Relaxed structures from a DFT study of Ag at the Σ5 (310)[001] symmetric tilt grain boundary in bcc Mo

They can include metastable forms and reference structures, such as a clean host or a free molecule. Learned potentials proposed many of the starting structures, and made any amorphous part.

A slab (AgMo130), relaxed in r2SCAN with the first 15 atoms held:
131
Lattice="7.8769 4.9818 0 -7.8769 4.9818 0 0 0 37.72" pbc="T T F"
Mo -1.161 1.522 17.173
Mo 1.989 1.522 17.173
Mo -2.737 6.504 17.173
Mo 0.414 6.504 17.173
Mo 3.565 6.504 17.173
Mo -4.721 4.457 18.357
Mo -1.57 4.457 18.357
Mo 1.581 4.457 18.357
Mo 4.732 4.457 18.357
Mo 0.005 9.439 18.357
Mo -1.973 1.498 19.564
Mo 1.178 1.498 19.564
Mo -3.548 6.48 19.564
Mo -0.397 6.48 19.564
Mo 2.754 6.48 19.564
Mo -2.822 3.408 6.493
Mo 0.329 3.408 6.493
Mo 3.48 3.408 6.493
Mo -1.246 8.39 6.493
Mo 1.904 8.39 6.493
Mo -1.25 1.572 7.282
Mo 1.901 1.572 7.282
Mo -2.825 6.553 7.282
Mo 0.325 6.553 7.282
Mo 3.476 6.553 7.282
Mo -4.402 4.506 8.246
Mo -1.251 4.506 8.246
Mo 1.9 4.506 8.246
Mo 5.05 4.506 8.246
Mo 0.324 9.487 8.246
Mo -2.824 2.499 9.289
Mo 0.327 2.499 9.289
Mo 3.478 2.499 9.289
Mo -1.248 7.481 9.289
Mo 1.902 7.481 9.289
Mo -5.976 5.487 10.256
Mo -2.825 5.487 10.256
Mo 0.326 5.487 10.256
Mo 3.476 5.487 10.256
Mo 6.627 5.487 10.256
Mo -4.398 3.505 11.27
Mo -1.248 3.505 11.27
Mo 1.903 3.505 11.27
Mo 5.054 3.505 11.27
Mo 0.328 8.487 11.27
Mo 0.321 1.515 12.265
Mo -4.405 6.497 12.265
Mo -1.254 6.497 12.265
Mo 1.897 6.497 12.265
Mo 5.048 6.497 12.265
Mo -5.981 4.506 13.257
Mo -2.83 4.506 13.257
Mo 0.321 4.506 13.257
Mo 3.472 4.506 13.257
Mo 6.622 4.506 13.257
Mo -1.252 2.52 14.249
Mo 1.899 2.519 14.249
Mo -2.827 7.501 14.249
Mo 0.324 7.501 14.249
Mo 3.474 7.501 14.249
Mo 0.328 0.511 15.247
Mo -4.398 5.492 15.247
Mo -1.247 5.492 15.247
Mo 1.904 5.493 15.247
Mo 5.054 5.492 15.247
Mo -2.84 3.52 16.249
Mo 0.311 3.52 16.249
Mo 3.462 3.52 16.249
Mo -1.265 8.502 16.249
Mo 1.886 8.502 16.249
Mo -3.457 3.494 20.468
Mo -0.305 3.494 20.467
Mo 2.845 3.494 20.467
Mo -1.881 8.476 20.468
Mo 1.27 8.475 20.467
Mo -0.32 0.481 21.474
Mo -5.046 5.463 21.474
Mo -1.895 5.463 21.473
Mo 1.256 5.463 21.474
Mo 4.407 5.463 21.473
Mo -1.889 2.494 22.483
Mo 1.262 2.495 22.485
Mo -3.464 7.476 22.483
Mo -0.313 7.477 22.485
Mo 2.837 7.476 22.485
Mo -6.611 4.481 23.462
Mo -3.461 4.481 23.462
Mo -0.309 4.48 23.461
Mo 2.841 4.48 23.461
Mo 5.993 4.481 23.463
Mo -0.309 1.489 24.46
Mo -5.037 6.471 24.46
Mo -1.886 6.471 24.457
Mo 1.265 6.472 24.46
Mo 4.416 6.471 24.457
Mo -5.044 3.487 25.464
Mo -1.893 3.487 25.458
Mo 1.258 3.487 25.465
Mo 4.408 3.487 25.458
Mo -0.317 8.469 25.463
Mo -6.619 5.474 26.46
Mo -3.468 5.474 26.452
Mo -0.316 5.473 26.452
Mo 2.832 5.473 26.452
Mo 5.985 5.475 26.452
Mo -3.464 2.471 27.457
Mo -0.313 2.477 27.465
Mo 2.839 2.477 27.465
Mo -1.886 7.453 27.457
Mo 1.263 7.454 27.466
Mo -5.038 4.467 28.435
Mo -1.894 4.472 28.418
Mo 1.264 4.469 28.438
Mo 4.42 4.472 28.418
Mo -0.313 9.448 28.435
Mo -1.887 1.493 29.47
Mo 1.263 1.478 29.469
Mo -3.465 6.475 29.469
Mo -0.314 6.477 29.474
Mo 2.838 6.477 29.475
Mo -3.469 3.527 30.424
Mo -0.352 3.558 30.446
Mo 2.867 3.558 30.447
Mo -1.895 8.508 30.423
Mo 1.257 8.518 30.452
Mo -0.316 0.391 31.244
Mo -5.039 5.373 31.244
Mo -1.912 5.379 31.229
Mo 4.434 5.377 31.228
Mo 1.262 5.364 31.25
Ag 1.258 2.523 32.487

A slab (AgMo129), relaxed in r2SCAN with the first 15 atoms held:
130
Lattice="7.8769 4.9818 0 -7.8769 4.9818 0 0 0 37.72" pbc="T T F"
Mo -1.161 1.522 17.173
Mo 1.989 1.522 17.173
Mo -2.737 6.504 17.173
Mo 0.414 6.504 17.173
Mo 3.565 6.504 17.173
Mo -4.721 4.457 18.357
Mo -1.57 4.457 18.357
Mo 1.581 4.457 18.357
Mo 4.732 4.457 18.357
Mo 0.005 9.439 18.357
Mo -1.973 1.498 19.564
Mo 1.178 1.498 19.564
Mo -3.548 6.48 19.564
Mo -0.397 6.48 19.564
Mo 2.754 6.48 19.564
Ag -1.251 5.518 5.237
Mo -2.825 3.388 6.477
Mo 0.329 3.388 6.475
Mo 3.455 3.395 6.491
Mo -1.247 8.361 6.469
Mo 1.927 8.376 6.492
Mo 1.9 1.545 7.297
Mo -1.25 1.555 7.268
Mo 3.473 6.526 7.298
Mo -2.86 6.559 7.274
Mo 0.36 6.559 7.272
Mo 5.049 4.495 8.247
Mo 0.324 9.476 8.246
Mo -4.401 4.493 8.252
Mo -1.251 4.477 8.252
Mo 1.898 4.493 8.252
Mo -2.825 2.486 9.285
Mo 0.326 2.486 9.285
Mo 3.471 2.492 9.302
Mo -1.249 7.47 9.282
Mo 1.908 7.474 9.303
Mo -5.977 5.476 10.261
Mo -2.826 5.481 10.253
Mo 0.326 5.481 10.253
Mo 3.478 5.476 10.261
Mo 6.627 5.476 10.252
Mo -4.398 3.498 11.27
Mo -1.247 3.498 11.263
Mo 1.903 3.498 11.271
Mo 5.055 3.497 11.27
Mo 0.326 8.479 11.271
Mo 0.321 1.508 12.264
Mo -4.404 6.489 12.269
Mo -1.254 6.49 12.262
Mo 1.896 6.489 12.269
Mo 5.048 6.49 12.264
Mo -5.98 4.499 13.26
Mo -2.829 4.499 13.257
Mo 0.32 4.499 13.257
Mo 3.471 4.5 13.26
Mo 6.622 4.5 13.257
Mo -1.252 2.515 14.248
Mo 1.898 2.515 14.248
Mo -2.827 7.496 14.249
Mo 0.323 7.496 14.249
Mo 3.474 7.497 14.248
Mo 0.328 0.507 15.247
Mo -4.398 5.488 15.249
Mo -1.247 5.489 15.247
Mo 1.905 5.489 15.249
Mo 5.056 5.489 15.247
Mo 0.31 3.517 16.25
Mo 3.461 3.517 16.249
Mo -1.264 8.499 16.25
Mo -2.84 3.518 16.251
Mo 1.887 8.499 16.251
Mo -3.455 3.494 20.469
Mo -0.304 3.494 20.47
Mo 2.847 3.494 20.468
Mo -1.881 8.476 20.466
Mo 1.269 8.476 20.47
Mo -0.318 0.481 21.474
Mo -5.043 5.464 21.476
Mo -1.894 5.464 21.473
Mo 1.255 5.463 21.477
Mo 4.406 5.464 21.475
Mo -1.888 2.496 22.487
Mo 1.261 2.494 22.48
Mo -3.463 7.476 22.486
Mo -0.312 7.476 22.485
Mo 2.839 7.476 22.48
Mo -6.613 4.481 23.463
Mo -3.462 4.478 23.465
Mo -0.307 4.478 23.465
Mo 2.844 4.481 23.462
Mo 5.993 4.476 23.462
Mo -0.309 1.484 24.454
Mo -5.035 6.474 24.465
Mo -1.885 6.47 24.458
Mo 1.265 6.474 24.465
Mo 4.417 6.466 24.455
Mo -5.04 3.485 25.453
Mo -1.892 3.486 25.481
Mo 1.255 3.486 25.454
Mo 4.412 3.486 25.465
Mo -0.32 8.468 25.464
Mo -6.615 5.475 26.459
Mo -3.459 5.47 26.452
Mo -0.324 5.47 26.452
Mo 2.832 5.474 26.459
Mo 5.985 5.474 26.457
Mo -3.461 2.482 27.429
Mo -0.312 2.482 27.428
Mo 2.847 2.468 27.463
Mo -1.887 7.447 27.47
Mo 1.257 7.45 27.462
Mo -5.024 4.45 28.427
Mo 1.252 4.45 28.427
Mo 4.419 4.478 28.429
Mo -0.315 9.46 28.428
Mo -1.886 4.481 28.5
Mo -1.887 1.495 29.495
Mo 1.274 1.5 29.487
Mo -3.472 6.474 29.454
Mo -0.301 6.475 29.454
Mo 2.827 6.482 29.486
Mo -3.55 3.519 30.337
Mo -0.233 3.518 30.336
Mo 2.869 3.55 30.415
Mo -1.89 8.517 30.433
Mo 1.227 8.531 30.416
Mo -0.354 0.369 31.244
Mo -5.064 5.45 31.203
Mo 1.288 5.45 31.203
Mo 4.456 5.352 31.244

A slab (Mo130), relaxed in r2SCAN with the first 15 atoms held:
130
Lattice="7.8769 4.9818 0 -7.8769 4.9818 0 0 0 37.72" pbc="T T F"
Mo -1.161 1.522 17.173
Mo 1.989 1.522 17.173
Mo -2.737 6.504 17.173
Mo 0.414 6.504 17.173
Mo 3.565 6.504 17.173
Mo -4.721 4.457 18.357
Mo -1.57 4.457 18.357
Mo 1.581 4.457 18.357
Mo 4.732 4.457 18.357
Mo 0.005 9.439 18.357
Mo -1.973 1.498 19.564
Mo 1.178 1.498 19.564
Mo -3.548 6.48 19.564
Mo -0.397 6.48 19.564
Mo 2.754 6.48 19.564
Mo -2.823 3.406 6.492
Mo 0.328 3.406 6.492
Mo 3.478 3.406 6.492
Mo -1.248 8.388 6.492
Mo 1.903 8.388 6.492
Mo -1.251 1.57 7.282
Mo 1.9 1.57 7.282
Mo -2.826 6.552 7.282
Mo 0.324 6.552 7.282
Mo 3.475 6.552 7.282
Mo -4.403 4.504 8.245
Mo -1.252 4.504 8.245
Mo 1.898 4.504 8.245
Mo 5.049 4.504 8.245
Mo 0.323 9.486 8.245
Mo -2.825 2.497 9.289
Mo 0.326 2.497 9.289
Mo 3.477 2.497 9.289
Mo -1.249 7.479 9.289
Mo 1.901 7.479 9.289
Mo -5.977 5.486 10.256
Mo -2.826 5.486 10.256
Mo 0.325 5.486 10.256
Mo 3.476 5.486 10.256
Mo 6.626 5.486 10.256
Mo -4.399 3.504 11.27
Mo -1.248 3.504 11.27
Mo 1.903 3.504 11.27
Mo 5.053 3.504 11.27
Mo 0.327 8.486 11.27
Mo 0.321 1.514 12.264
Mo -4.405 6.496 12.264
Mo -1.255 6.496 12.264
Mo 1.896 6.496 12.264
Mo 5.047 6.496 12.264
Mo -5.981 4.505 13.257
Mo -2.83 4.505 13.257
Mo 0.32 4.505 13.257
Mo 3.471 4.505 13.257
Mo 6.622 4.505 13.257
Mo -1.252 2.519 14.248
Mo 1.898 2.519 14.248
Mo -2.828 7.501 14.248
Mo 0.323 7.501 14.248
Mo 3.474 7.501 14.248
Mo 0.328 0.51 15.247
Mo -4.398 5.492 15.247
Mo -1.247 5.492 15.247
Mo 1.903 5.492 15.247
Mo 5.054 5.492 15.247
Mo -2.84 3.519 16.249
Mo 0.311 3.519 16.249
Mo 3.461 3.519 16.249
Mo -1.265 8.501 16.249
Mo 1.886 8.501 16.249
Mo -3.455 3.494 20.468
Mo -0.305 3.494 20.468
Mo 2.846 3.494 20.468
Mo -1.88 8.476 20.468
Mo 1.271 8.476 20.468
Mo -0.319 0.482 21.474
Mo -5.045 5.463 21.474
Mo -1.894 5.463 21.474
Mo 1.257 5.463 21.474
Mo 4.407 5.463 21.474
Mo -1.888 2.495 22.486
Mo 1.263 2.495 22.486
Mo -3.463 7.477 22.486
Mo -0.312 7.477 22.486
Mo 2.838 7.477 22.486
Mo -6.609 4.481 23.462
Mo -3.458 4.481 23.462
Mo -0.308 4.481 23.462
Mo 2.843 4.481 23.462
Mo 5.994 4.481 23.462
Mo -0.308 1.491 24.46
Mo -5.034 6.472 24.46
Mo -1.884 6.472 24.46
Mo 1.267 6.472 24.46
Mo 4.418 6.472 24.46
Mo -5.042 3.488 25.463
Mo -1.891 3.488 25.463
Mo 1.26 3.488 25.463
Mo 4.411 3.488 25.463
Mo -0.315 8.47 25.463
Mo -6.616 5.475 26.453
Mo -3.465 5.474 26.453
Mo -0.314 5.474 26.453
Mo 2.836 5.474 26.453
Mo 5.987 5.474 26.453
Mo -3.461 2.475 27.463
Mo -0.31 2.475 27.463
Mo 2.841 2.475 27.463
Mo -1.885 7.457 27.463
Mo 1.266 7.457 27.463
Mo -5.035 4.471 28.432
Mo -1.885 4.47 28.432
Mo 1.266 4.471 28.432
Mo 4.417 4.47 28.432
Mo -0.309 9.452 28.432
Mo -1.885 1.495 29.477
Mo 1.266 1.496 29.477
Mo -3.461 6.477 29.477
Mo -0.309 6.477 29.477
Mo 2.841 6.478 29.477
Mo -3.465 3.543 30.439
Mo -0.315 3.543 30.439
Mo 2.836 3.543 30.439
Mo -1.89 8.525 30.439
Mo 1.261 8.525 30.439
Mo -0.31 0.398 31.23
Mo -5.036 5.383 31.229
Mo -1.885 5.377 31.23
Mo 1.265 5.383 31.229
Mo 4.416 5.38 31.23
